Relaxed crystal structures

Ag3InCl8 (C2/m), relaxed in r2SCAN+rVV10:
{"group": "C2/m", "cell": {"a": 12.718, "b": 7.338, "c": 6.986, "beta": 117.69}, "sites": [["Ag", "2a", 0, 0, 0], ["Ag", "4f", 0.25, 0.25, 0.5], ["In", "2b", 0, 0.5, 0], ["Cl", "4i", 0.2547, 0, 0.2685], ["Cl", "4i", 0.2702, 0, 0.7824], ["Cl", "8j", 0.0092, 0.2534, 0.7591]]}

Ni2MnTe3 (P63/mmc), relaxed in r2SCAN+rVV10:
{"group": "P6_3/mmc", "cell": {"a": 4.042, "c": 17.18}, "sites": [["Mn", "2a", 0, 0, 0], ["Ni", "4e", 0, 0, 0.1709], ["Te", "4f", "1/3", "2/3", 0.0935], ["Te", "2d", "1/3", "2/3", 0.75]]}

Ni2MnTe3 (P63/mmc), relaxed in rev-vdW-DF2:
{"group": "P6_3/mmc", "cell": {"a": 4.048, "c": 16.443}, "sites": [["Mn", "2a", 0, 0, 0], ["Ni", "4e", 0, 0, 0.1687], ["Te", "4f", "1/3", "2/3", 0.0911], ["Te", "2d", "1/3", "2/3", 0.75]]}

USnTe4 (Cmc21), relaxed in r2SCAN+rVV10:
{"group": "Cmc2_1", "cell": {"a": 4.228, "b": 16.575, "c": 11.767}, "sites": [["U", "4a", 0, 0.3476, 0.25], ["Sn", "4a", 0, 0.2206, 0.4624], ["Te", "4a", 0, 0.9009, 0.437], ["Te", "4a", 0, 0.9865, 0.237], ["Te", "4a", 0, 0.7156, 0.1901], ["Te", "4a", 0, 0.3952, -0.0066]]}

LaCoSi (P4/nmm), relaxed in rev-vdW-DF2:
{"group": "P4/nmm", "origin": 2, "cell": {"a": 4.028, "c": 7.193}, "sites": [["La", "2c", 0.25, 0.25, 0.3151], ["Co", "2a", 0.75, 0.25, 0], ["Si", "2c", 0.25, 0.25, 0.8385]]}

PuI3 (Cmcm), relaxed in r2SCAN+rVV10:
{"group": "Cmcm", "cell": {"a": 4.278, "b": 14.075, "c": 9.952}, "sites": [["Pu", "4c", 0, 0.2403, 0.25], ["I", "4c", 0, 0.5793, 0.25], ["I", "8f", 0, 0.1463, 0.567]]}
